Relaxed surfaces of BaHfAu2Ga2 (P-6m2)

Miller indices refer to the conventional cell with roughly a = 4.5 Å, c = 7.9 Å. A slab's termination, or an adsorbate's site, needn't be the most stable one. Unless it was free, the lattice is the bulk crystal's, which may come from another functional.

A (0001) slab (8 Au, 4 Ba, 8 Ga and 4 Hf atoms), relaxed in r2SCAN:
24
Lattice="4.476 0 0 0 7.7527 0 0 0 31.5865" pbc="T T F"
Ba 0 0.045 8.204
Au 2.238 6.454 10.319
Au 0 2.579 10.396
Ga 0 5.152 10.425
Ga 2.238 1.296 10.473
Hf 2.238 3.891 11.76
Hf 0 7.738 11.906
Ga 2.238 1.31 13.239
Ga 0 5.146 13.248
Au 2.238 6.454 13.341
Au 0 2.58 13.38
Ba 2.238 3.871 15.776
Ba 0 7.748 15.811
Au 0 2.578 18.245
Au 2.238 6.456 18.206
Ga 2.238 1.27 18.339
Ga 0 5.186 18.347
Hf 2.238 3.862 19.681
Hf 0 0.015 19.826
Ga 0 5.172 21.113
Ga 2.238 1.275 21.162
Au 2.238 6.455 21.191
Au 0 2.578 21.268
Ba 2.238 3.921 23.383

A (0001) slab with CO2H added as an adsorbate (16 Au, 8 Ba, 1 C, 16 Ga, 1 H, 8 Hf and 2 O atoms), relaxed in r2SCAN with the first 26 atoms held:
52
Lattice="4.476 7.7527 0 -4.476 7.7527 0 0 0 31.5865" pbc="T T F"
Ba 0 0.045 6.954
Ba 0 7.798 6.954
Au 0 2.579 9.146
Au -2.238 6.454 9.069
Au 2.238 6.454 9.069
Au 0 10.331 9.146
Ga 0 5.152 9.175
Ga -2.238 9.049 9.223
Ga 2.238 9.049 9.223
Ga 0 12.904 9.175
Hf -2.238 3.891 10.51
Hf 2.238 3.891 10.51
Hf 0 7.738 10.656
Hf 0 15.491 10.656
Ga 0 5.146 11.998
Ga -2.238 9.062 11.989
Ga 2.238 9.062 11.989
Ga 0 12.899 11.998
Au 0 2.58 12.13
Au -2.238 6.454 12.091
Au 2.238 6.454 12.091
Au 0 10.333 12.13
Ba -2.238 11.624 14.526
Ba 2.238 11.624 14.526
Ba 0 7.748 14.561
Ba 0 15.5 14.561
Au 0 2.576 16.98
Au -2.239 6.459 16.962
Au 2.24 6.459 16.962
Au 0.001 10.33 16.99
Ga 0 5.179 17.082
Ga -2.24 9.029 17.09
Ga 2.24 9.03 17.091
Ga 0.001 12.934 17.099
Hf -2.234 11.618 18.441
Hf 2.235 11.618 18.449
Hf 0.001 0.007 18.58
Hf 0.001 7.767 18.565
Ga 0.001 5.177 19.83
Au -2.237 6.46 19.934
Au 2.24 6.458 19.937
Ga -2.232 9.035 19.909
Ga 2.233 9.034 19.912
Ga 0.002 12.923 19.879
Au 0.001 2.577 19.961
Au 0.001 10.337 19.992
Ba -2.137 3.928 22.21
Ba 2.157 3.92 22.189
C -0.049 3.944 24.123
O -1.105 3.96 24.756
O 1.117 3.933 24.893
H 0.863 3.943 25.835

A (0001) slab with CO2H added as an adsorbate (16 Au, 8 Ba, 1 C, 16 Ga, 1 H, 8 Hf and 2 O atoms), relaxed in r2SCAN with the first 26 atoms held:
52
Lattice="4.476 7.7527 0 -4.476 7.7527 0 0 0 31.5865" pbc="T T F"
Ba 0 0.045 6.954
Ba 0 7.798 6.954
Au 0 2.579 9.146
Au -2.238 6.454 9.069
Au 2.238 6.454 9.069
Au 0 10.331 9.146
Ga 0 5.152 9.175
Ga -2.238 9.049 9.223
Ga 2.238 9.049 9.223
Ga 0 12.904 9.175
Hf -2.238 3.891 10.51
Hf 2.238 3.891 10.51
Hf 0 7.738 10.656
Hf 0 15.491 10.656
Ga 0 5.146 11.998
Ga -2.238 9.062 11.989
Ga 2.238 9.062 11.989
Ga 0 12.899 11.998
Au 0 2.58 12.13
Au -2.238 6.454 12.091
Au 2.238 6.454 12.091
Au 0 10.333 12.13
Ba -2.238 11.624 14.526
Ba 2.238 11.624 14.526
Ba 0 7.748 14.561
Ba 0 15.5 14.561
Au 0 2.576 16.984
Au -2.239 6.46 16.964
Au 2.24 6.46 16.963
Au -0.001 10.331 16.992
Ga 0.002 5.18 17.082
Ga -2.24 9.03 17.092
Ga 2.24 9.028 17.092
Ga -0.001 12.935 17.098
Hf -2.231 11.618 18.45
Hf 2.232 11.618 18.437
Hf 0.001 0.004 18.583
Hf 0 7.768 18.566
Ga 0.003 5.179 19.825
Au -2.237 6.457 19.94
Au 2.24 6.459 19.938
Ga -2.233 9.034 19.916
Ga 2.231 9.035 19.911
Ga 0.001 12.924 19.884
Au 0.001 2.578 19.963
Au -0.001 10.339 19.998
Ba -2.117 3.93 22.176
Ba 2.137 3.935 22.226
O -0.109 4.005 23.844
C 0.792 4.03 24.719
O 0.263 4.073 25.972
H 1.011 4.09 26.579

A (0001) slab with CO2H added as an adsorbate (16 Au, 8 Ba, 1 C, 16 Ga, 1 H, 8 Hf and 2 O atoms), relaxed in r2SCAN with the first 26 atoms held:
52
Lattice="4.476 7.7527 0 -4.476 7.7527 0 0 0 31.5865" pbc="T T F"
Ba 0 0.045 6.954
Ba 0 7.798 6.954
Au 0 2.579 9.146
Au -2.238 6.454 9.069
Au 2.238 6.454 9.069
Au 0 10.331 9.146
Ga 0 5.152 9.175
Ga -2.238 9.049 9.223
Ga 2.238 9.049 9.223
Ga 0 12.904 9.175
Hf -2.238 3.891 10.51
Hf 2.238 3.891 10.51
Hf 0 7.738 10.656
Hf 0 15.491 10.656
Ga 0 5.146 11.998
Ga -2.238 9.062 11.989
Ga 2.238 9.062 11.989
Ga 0 12.899 11.998
Au 0 2.58 12.13
Au -2.238 6.454 12.091
Au 2.238 6.454 12.091
Au 0 10.333 12.13
Ba -2.238 11.624 14.526
Ba 2.238 11.624 14.526
Ba 0 7.748 14.561
Ba 0 15.5 14.561
Au 0.001 2.579 16.984
Au -2.239 6.463 16.964
Au 2.24 6.463 16.963
Au 0 10.334 16.992
Ga 0.001 5.183 17.082
Ga -2.239 9.032 17.092
Ga 2.24 9.031 17.093
Ga -0.001 12.938 17.098
Hf -2.231 11.62 18.446
Hf 2.233 11.621 18.438
Hf 0.002 0.008 18.583
Hf 0 7.772 18.568
Ga 0.003 5.182 19.826
Au -2.237 6.461 19.94
Au 2.24 6.463 19.937
Ga -2.233 9.038 19.916
Ga 2.232 9.039 19.914
Ga 0.001 12.927 19.882
Au 0 2.582 19.965
Au 0 10.343 19.998
Ba -2.12 3.936 22.183
Ba 2.152 3.939 22.221
O -0.176 4.008 23.931
C 0.589 4.075 24.948
O 1.832 4.059 24.907
H 0.096 4.156 25.935

A (10-12) slab (10 Au, 5 Ba, 10 Ga and 5 Hf atoms), relaxed in r2SCAN+rVV10 with the first 8 atoms held:
30
Lattice="4.4604 0 0 0 11.003 0 0 0 28.4501" pbc="T T F"
Ga 0 5.574 12.299
Au 2.23 8.526 13.401
Au 0 3.689 14.057
Ba 0 0.154 14.187
Hf 2.23 5.656 14.187
Ga 0 7.545 14.242
Ga 2.23 2.862 15.049
Au 0 5.814 16.151
Au 2.23 2.876 8.266
Ga 0 1.784 8.504
Ba 0 5.62 8.574
Au 0 9.33 8.618
Hf 2.23 0.027 8.896
Ga 2.23 8.276 9.486
Au 0 0.316 10.733
Au 2.23 6.402 11.247
Hf 0 8.376 11.431
Ba 2.23 2.905 11.456
Ga 2.23 10.253 11.559
Au 2.23 0.953 16.748
Hf 0 2.964 16.933
Ba 2.23 8.374 16.95
Ga 2.23 4.832 17.041
Ga 0 0.125 17.674
Au 2.23 3.015 18.917
Hf 2.23 0.164 19.497
Au 0 9.397 19.649
Ga 0 1.922 19.745
Ba 0 5.627 19.845
Ga 2.23 8.324 20.263

A (0001) slab (8 Au, 4 Ba, 8 Ga and 4 Hf atoms), relaxed in r2SCAN+rVV10:
24
Lattice="4.4604 0 0 0 7.7257 0 0 0 31.4692" pbc="T T F"
Ba 0 0.046 8.184
Au 2.23 6.432 10.301
Ga 2.23 1.292 10.449
Au 0 2.569 10.375
Ga 0 5.133 10.398
Hf 2.23 3.877 11.737
Hf 0 7.712 11.875
Ga 2.23 1.303 13.21
Ga 0 5.13 13.217
Au 0 2.572 13.344
Au 2.23 6.431 13.308
Ba 2.23 3.858 15.719
Ba 0 7.72 15.751
Au 2.23 6.434 18.126
Au 0 2.568 18.162
Ga 2.23 1.267 18.252
Ga 0 5.166 18.259
Hf 2.23 3.849 19.594
Hf 0 0.014 19.732
Ga 0 5.155 21.02
Ga 2.23 1.27 21.071
Au 2.23 6.432 21.095
Au 0 2.569 21.168
Ba 2.23 3.909 23.285

A (11-22) slab (12 Au, 6 Ba, 12 Ga and 6 Hf atoms), relaxed in r2SCAN+rVV10:
36
Lattice="7.7257 0 0 0 9.0153 0 0 0 26.9666" pbc="T T F"
Ga 5.324 2.554 7.97
Au 2.79 2.224 8.134
Ba 3.881 8.037 8.496
Hf 0.054 3.5 8.887
Ga 5.215 4.82 9.313
Au 2.538 4.86 9.373
Au 6.37 1.089 9.861
Ga 1.207 1.153 9.884
Ba 0.01 6.908 10.474
Hf 3.863 2.403 10.657
Ga 1.254 3.532 11.356
Au 6.379 3.66 11.39
Au 2.532 8.986 11.715
Ga 5.101 0.006 11.811
Ba 3.818 5.759 12.461
Hf 7.662 1.163 12.561
Ga 5.127 2.405 13.265
Au 2.539 2.505 13.279
Au 6.402 7.802 13.687
Ga 1.264 7.902 13.701
Hf 3.799 0.129 14.405
Ba 7.681 4.548 14.506
Ga 1.238 1.286 15.156
Au 6.395 1.32 15.252
Au 2.516 6.647 15.577
Ga 5.117 6.774 15.611
Hf 0 7.904 16.31
Ba 3.873 3.399 16.493
Ga 5.069 0.138 17.083
Au 2.507 0.203 17.106
Au 6.401 5.447 17.594
Ga 1.353 5.486 17.654
Hf 3.917 6.807 18.08
Ba 0.018 2.27 18.471
Au 6.653 8.083 18.832
Ga 1.461 7.753 18.997

A (11-20) slab (10 Au, 5 Ba, 10 Ga and 5 Hf atoms), relaxed in r2SCAN+rVV10:
30
Lattice="7.7257 0 0 0 7.8346 0 0 0 24.7208" pbc="T T F"
Ba 0.076 0 7.551
Ga 5.236 2.606 7.757
Ga 5.236 5.229 7.757
Au 2.619 2.47 7.991
Au 2.619 5.365 7.991
Hf 0 3.917 8.093
Ba 3.9 0 9.903
Au 6.376 2.401 10.14
Hf 3.878 3.917 10.145
Au 6.376 5.434 10.14
Ga 1.229 2.484 10.174
Ga 1.229 5.351 10.174
Ba 7.674 0 12.36
Au 2.543 2.436 12.36
Ga 5.095 2.498 12.36
Hf 7.656 3.917 12.36
Ga 5.095 5.336 12.36
Au 2.543 5.398 12.36
Ga 1.229 2.484 14.547
Ga 1.229 5.351 14.547
Au 6.376 2.401 14.581
Hf 3.878 3.917 14.576
Au 6.376 5.434 14.581
Ba 3.9 0 14.818
Hf 0 3.917 16.628
Au 2.619 2.47 16.73
Au 2.619 5.365 16.73
Ga 5.236 2.606 16.963
Ga 5.236 5.229 16.963
Ba 0.076 0 17.169

A (21-31) slab (16 Au, 8 Ba, 16 Ga and 8 Hf atoms), relaxed in r2SCAN+rVV10 with the first 18 atoms held:
48
Lattice="9.0153 0 0 3.4983 10.4321 0 0 0 27.0773" pbc="T T F"
Ga 2.4 5.084 11.776
Hf 2.301 2.17 12.001
Au 5.606 9.64 12.206
Ba 5.705 3.971 12.718
Ga 6.803 7.412 12.704
Au 4.701 0.579 12.752
Ga 9.209 8.684 13.211
Hf 9.109 5.771 13.436
Au 8.916 2.808 13.641
Ga 1.098 0.581 14.139
Au 2.494 4.179 14.188
Ba 3.498 7.571 14.154
Ga 3.504 1.853 14.646
Hf 6.903 9.372 14.871
Au 6.71 6.409 15.077
Ba 6.809 0.74 15.589
Ga 7.906 4.181 15.575
Au 9.302 7.78 15.623
Ga 8.093 6.761 8.224
Au 6.871 8.992 8.177
Ba 6.853 3.44 8.315
Ga 10.368 8.008 8.717
Au 9.468 10.388 8.747
Hf 10.225 5.302 9.267
Au 0.982 2.477 9.388
Ba 4.618 7.154 9.586
Ga 2.28 0.311 9.756
Au 3.624 3.897 9.807
Ga 4.624 1.57 10.308
Hf 7.99 8.996 10.619
Au 7.774 6.063 10.744
Ba 8.005 0.287 11.17
Ga 8.936 3.83 11.308
Au 10.382 7.414 11.299
Ga 10.385 5.485 16.047
Hf 1.234 2.476 16.268
Au 4.448 9.919 16.444
Au 3.628 0.879 17.011
Ga 5.678 7.61 17.145
Ba 4.662 4.137 17.402
Hf 8.103 6.071 17.593
Ga 8.086 8.91 17.64
Au 7.916 3.09 17.897
Au 10.41 4.487 18.399
Ga 8.964 0.846 18.586
Ba 11.285 7.94 18.652
Hf 5.757 9.816 18.839
Ga 2.233 2.112 18.994

A (21-33) slab (16 Au, 8 Ba, 16 Ga and 8 Hf atoms), relaxed in r2SCAN+rVV10 with the first 19 atoms held:
48
Lattice="9.0153 0 0 -1.1034 11.7495 0 0 0 26.5488" pbc="T T F"
Ba 5.705 4.769 11.389
Au 7.813 10.047 11.723
Au 2.494 6.161 11.905
Hf 1.197 0.959 12.026
Ga 7.906 7.516 12.2
Ga 2.4 3.612 12.277
Ba 4.602 8.899 12.663
Au 7.813 2.427 12.998
Au 1.39 10.29 13.179
Hf 0.094 5.089 13.301
Ga 6.803 11.645 13.475
Ga 1.297 7.742 13.551
Ba 4.602 1.279 13.938
Au 6.71 6.557 14.272
Au 1.39 2.671 14.453
Hf 8.006 9.218 14.575
Ga 6.803 4.025 14.749
Ga 1.297 0.122 14.826
Ba 3.498 5.408 15.212
Au 0.994 9.061 8.186
Ga 1.38 6.575 8.327
Ba 6.963 8.039 8.742
Au 0.968 1.754 9.345
Ga 3.692 6.808 9.599
Au 3.673 9.364 9.648
Ga 0.036 10.998 9.591
Hf 2.285 4.342 9.652
Ba 6.751 0.636 9.95
Au -0.049 5.962 10.437
Au 3.685 2.083 10.597
Hf 1.189 8.581 10.822
Ga -0.073 3.448 10.938
Ga 2.42 11.275 10.931
Au 5.534 10.667 15.459
Au 0.261 6.843 15.728
Hf 7.973 1.543 15.787
Ga 0.249 4.294 16.084
Ga 5.602 8.039 16.097
Ba 2.271 9.438 16.639
Au 5.525 3.054 16.824
Hf 6.974 5.624 16.987
Au -0.805 10.872 16.959
Ga 5.513 0.466 17.369
Ga 7.982 8.248 17.464
Ba 2.303 1.889 17.9
Au 8.164 3.128 18.079
Hf 5.888 9.936 18.07
Ga 7.893 0.662 18.634

A (21-33) slab (16 Au, 8 Ba, 16 Ga and 8 Hf atoms), relaxed in r2SCAN+rVV10 with the first 18 atoms held:
48
Lattice="9.0153 0 0 -1.1034 11.7495 0 0 0 26.0715" pbc="T T F"
Au 7.813 2.427 11.246
Au 1.39 10.29 11.427
Hf 0.094 5.089 11.549
Ga 6.803 11.645 11.723
Ga 1.297 7.742 11.8
Ba 4.602 1.279 12.186
Au 6.71 6.557 12.52
Au 1.39 2.671 12.702
Hf 8.006 9.218 12.823
Ga 6.803 4.025 12.998
Ga 1.297 0.122 13.074
Ba 3.498 5.408 13.461
Au 5.606 10.686 13.795
Au 0.287 6.8 13.976
Hf 8.006 1.599 14.098
Ga 0.193 4.251 14.348
Ga 5.7 8.155 14.272
Ba 2.395 9.538 14.735
Ga 0.34 10.959 8.22
Ba 7.047 0.49 8.332
Au -0.114 5.754 8.854
Ga 0.133 3.237 9.062
Ga 2.68 10.913 9.12
Au 3.702 1.718 9.188
Hf 1.203 8.444 9.198
Ba 5.663 4.714 9.498
Au 7.8 10.029 10.011
Au 2.59 6.188 10.119
Hf 1.205 1.024 10.342
Ga 2.422 3.65 10.436
Ga 7.868 7.52 10.424
Ba 4.641 8.799 10.885
Au 5.5 3.132 15.008
Hf 6.884 5.678 15.308
Au -0.866 10.965 15.253
Ga 5.636 0.558 15.381
Ga 8.154 8.419 15.625
Ba 2.233 1.718 16.302
Au 4.408 7.134 16.319
Au 8.171 3.236 16.493
Hf 5.834 9.72 16.548
Ga 4.356 4.578 16.925
Ga 7.94 0.615 16.962
Ba 1.179 6.031 17.438
Hf 5.796 2.218 17.608
Au 7.025 7.214 17.606
Au 3.702 11.286 17.589
Ga 6.734 4.734 18.154

A (21-34) slab (18 Au, 9 Ba, 18 Ga and 9 Hf atoms), relaxed in r2SCAN+rVV10 with the first 20 atoms held:
54
Lattice="11.003 0 0 -5.4245 10.4806 0 0 0 26.103" pbc="T T F"
Ga 2.871 0.537 11.179
Au 5.498 8.54 11.412
Hf 0.077 0.989 11.913
Ba 2.866 6.229 11.913
Ga 6.478 6.2 11.866
Au -0.669 6.298 12.024
Ga 0.159 3.879 12.35
Au 8.21 1.402 12.582
Ga 3.766 9.542 13.037
Hf 8.368 4.331 13.084
Ba 0.154 9.571 13.084
Au -3.381 9.64 13.195
Ga -2.554 7.221 13.521
Au 5.498 4.744 13.753
Ga 6.478 2.404 14.207
Ba 2.866 2.433 14.254
Hf 5.656 7.673 14.254
Au -0.669 2.501 14.365
Ga 0.159 0.082 14.691
Au 2.785 8.086 14.923
Au -2.739 8.793 8.117
Ga -1.522 6.587 8.338
Ba 5.748 6.586 8.389
Ga 2.833 3.982 8.521
Hf 2.823 1.251 8.616
Au 2.171 6.431 8.804
Au 0.115 1.982 9.113
Ba 2.85 10.098 9.394
Ga -4.58 9.98 9.491
Hf 0.073 4.759 9.65
Au -0.568 10.161 9.695
Ga 0.268 7.75 9.994
Au 8.242 5.214 10.238
Ga 9.187 2.849 10.657
Ba 5.612 2.862 10.683
Hf -2.568 8.098 10.811
Au 2.128 3.008 10.896
Ga 3.75 5.708 15.294
Hf 8.351 0.49 15.367
Ba 0.101 5.739 15.49
Au 7.57 5.872 15.543
Ga 8.439 3.469 15.861
Au 5.458 0.831 16.087
Hf 5.685 3.816 16.514
Ga 0.96 8.963 16.629
Au 4.962 9.108 16.705
Ba -2.619 9.016 16.78
Ga 5.637 6.594 17.098
Au 2.747 4.369 17.28
Ga 3.609 1.977 17.446
Hf 2.946 7.158 17.522
Au 7.693 1.827 17.699
Ba 0.077 1.967 17.834
Ga 2.92 9.864 18.166
